Relaxed surfaces of CrO2 (P42/mnm)

Miller indices refer to the conventional cell with roughly a = 4.4 Å, c = 2.9 Å. A slab's termination, or an adsorbate's site, needn't be the most stable one. Unless it was free, the lattice is the bulk crystal's, which may come from another functional.

A (301) slab (32 Cr and 64 O atoms, net moment 64 μB), relaxed in r2SCAN:
96
Lattice="4.4028 0 0 0 19.5698 0 0 0 23.6955" pbc="T T F"
O 0.412 3.242 6.179
O 1.929 8.14 6.181
O 0.413 13.027 6.181
O 1.93 17.924 6.18
O 3.429 1.036 7.105
O 3.319 5.928 7.106
O 3.429 10.821 7.106
O 3.319 15.712 7.105
Cr 4.338 2.395 7.409
Cr 2.408 7.287 7.407
Cr 4.338 12.179 7.411
Cr 2.408 17.071 7.406
O 1.323 1.97 8.374
O 1.021 6.863 8.377
O 1.323 11.755 8.375
O 1.021 16.648 8.376
O 3.527 3.52 8.489
O 3.221 8.414 8.49
O 3.527 13.304 8.49
O 3.221 18.198 8.489
Cr 2.34 0.325 8.554
Cr 0.004 5.22 8.554
Cr 2.34 10.11 8.556
Cr 0.004 15.004 8.554
O 1.375 4.565 9.657
O 0.969 9.458 9.658
O 1.375 14.35 9.657
O 0.969 19.243 9.657
O 3.184 1.235 9.889
Cr 2.229 2.893 9.872
O 3.562 6.127 9.889
Cr 0.114 7.786 9.871
O 3.184 11.02 9.89
Cr 2.229 12.677 9.873
O 3.562 15.912 9.889
Cr 0.114 17.571 9.87
O 0.95 2.279 11.043
O 1.393 7.172 11.043
O 0.95 12.064 11.045
O 1.393 16.957 11.043
Cr 0.099 0.582 11.136
Cr 2.244 5.474 11.135
Cr 0.099 10.367 11.137
Cr 2.244 15.259 11.135
O 3.146 3.809 11.232
O 3.6 8.702 11.232
O 3.146 13.595 11.233
O 3.6 18.487 11.231
O 0.944 4.859 12.358
O 1.398 9.752 12.359
O 0.944 14.645 12.359
O 1.399 19.537 12.357
O 3.594 1.497 12.546
Cr 0.043 3.195 12.455
O 3.151 6.39 12.547
Cr 2.3 8.088 12.454
O 3.594 11.282 12.547
Cr 0.043 12.98 12.456
O 3.151 16.175 12.546
Cr 2.3 17.873 12.452
Cr 2.316 0.884 13.719
O 1.361 2.541 13.7
Cr 0.028 5.777 13.718
O 0.983 7.435 13.7
Cr 2.316 10.668 13.721
O 1.361 12.326 13.702
Cr 0.028 15.562 13.717
O 0.983 17.22 13.7
O 3.577 4.104 13.933
O 3.171 8.996 13.932
O 3.577 13.889 13.934
O 3.171 18.781 13.93
Cr 2.206 3.448 15.037
Cr 0.139 8.346 15.034
Cr 2.206 13.233 15.038
Cr 0.138 18.132 15.033
O 1.022 0.255 15.1
O 1.327 5.15 15.101
O 1.021 10.04 15.102
O 1.327 14.936 15.101
O 3.223 1.806 15.211
O 3.525 6.698 15.219
O 3.223 11.591 15.212
O 3.525 16.485 15.219
Cr 0.206 1.382 16.184
Cr 2.137 6.275 16.179
Cr 0.207 11.168 16.186
Cr 2.137 16.061 16.178
O 1.119 2.742 16.484
O 1.23 7.633 16.485
O 1.12 12.528 16.484
O 1.229 17.418 16.484
O 4.128 0.526 17.407
O 2.611 5.428 17.41
O 4.13 10.315 17.411
O 2.611 15.216 17.411

A (110) slab (8 Cr and 16 O atoms, net moment 16 μB), relaxed in r2SCAN:
24
Lattice="2.9128 0 0 0 6.2265 0 0 0 26.0769" pbc="T T F"
O 0 0 7.142
Cr 1.456 0 8.178
O 1.456 1.925 8.258
O 1.456 4.301 8.258
Cr 0 3.113 8.538
O 0 0 9.531
O 0 3.113 10.29
Cr 0 0 11.365
O 1.456 1.228 11.444
O 1.456 4.998 11.444
Cr 1.456 3.113 11.578
O 0 3.113 12.763
O 0 0 13.314
Cr 1.456 0 14.499
O 1.456 1.885 14.633
O 1.456 4.342 14.633
Cr 0 3.113 14.712
O 0 0 15.787
O 0 3.113 16.546
Cr 0 0 17.539
O 1.456 1.188 17.819
O 1.456 5.039 17.819
Cr 1.456 3.113 17.899
O 0 3.113 18.935

A (001) slab (16 Cr and 32 O atoms, net moment 32 μB), relaxed in r2SCAN:
48
Lattice="6.2265 0 0 0 6.2265 0 0 0 24.4748" pbc="T T F"
O 0.009 3.806 6.041
O 3.115 5.508 6.041
O 0.006 1.11 7.013
O 3.118 1.978 7.013
Cr 3.117 0.304 7.226
Cr 0.007 2.784 7.226
O 1.222 3.198 8.489
O 5.017 3.198 8.487
O 1.901 6.117 8.489
O 4.333 6.117 8.487
Cr 0.004 0.039 8.594
Cr 3.12 3.049 8.594
O 0.002 1.238 9.98
O 3.121 1.851 9.98
Cr 0.007 3.161 10.046
O 3.122 4.303 10.039
O 0.002 5.011 10.039
Cr 3.117 6.154 10.046
Cr 0.001 0 11.493
O 1.237 3.098 11.483
Cr 3.123 3.088 11.493
O 5.015 3.098 11.49
O 1.887 6.216 11.483
O 4.336 6.217 11.49
Cr 0.018 3.105 12.948
Cr 3.106 6.21 12.948
O 0.008 1.219 12.958
O 3.116 1.869 12.958
O 3.116 4.318 12.951
O 0.008 4.997 12.951
Cr 3.179 3.099 14.394
O 5.029 3.104 14.402
O 4.321 6.211 14.402
Cr 6.172 6.215 14.394
O 1.255 3.104 14.46
O 1.868 6.211 14.46
Cr 0.057 3.102 15.846
Cr 3.067 6.213 15.846
O 6.135 1.205 15.951
O 3.216 1.884 15.951
O 3.216 4.316 15.953
O 6.134 4.999 15.953
Cr 2.802 3.099 17.215
Cr 0.322 6.216 17.215
O 1.128 3.1 17.428
O 1.996 6.215 17.428
O 3.824 3.097 18.399
O 5.526 6.218 18.399

A (201) slab (12 Cr and 24 O atoms, net moment 24 μB), relaxed in r2SCAN:
36
Lattice="4.4028 0 0 0 7.3022 0 0 0 24.3095" pbc="T T F"
O 0.353 3.017 6.375
O 3.448 0.74 6.997
Cr 4.339 2.037 7.522
O 3.2 5.49 7.981
O 1.341 1.475 8.317
Cr 2.39 7.017 8.288
O 3.566 2.967 8.755
Cr 4.369 4.728 9.124
O 0.943 6.334 9.235
O 3.153 0.492 9.751
Cr 2.21 2.142 9.993
O 1.364 3.842 10.06
O 3.575 5.309 10.642
Cr 0.087 6.982 10.862
O 0.904 1.361 11.034
O 3.1 2.804 11.515
Cr 2.214 4.465 11.697
O 1.382 6.165 11.904
O 3.584 0.31 12.406
Cr 0.012 2.01 12.613
O 0.899 3.671 12.795
O 3.105 5.115 13.276
Cr 2.288 6.795 13.447
O 1.374 1.166 13.667
O 3.565 2.633 14.249
Cr 0.009 4.333 14.316
O 0.951 5.983 14.559
O 3.145 0.141 15.075
Cr 2.168 1.747 15.185
O 1.365 3.508 15.555
O 3.543 5 15.992
Cr 0.188 6.76 16.021
O 0.999 0.985 16.329
Cr 2.138 4.438 16.787
O 1.247 5.735 17.312
O 2.554 3.458 17.935
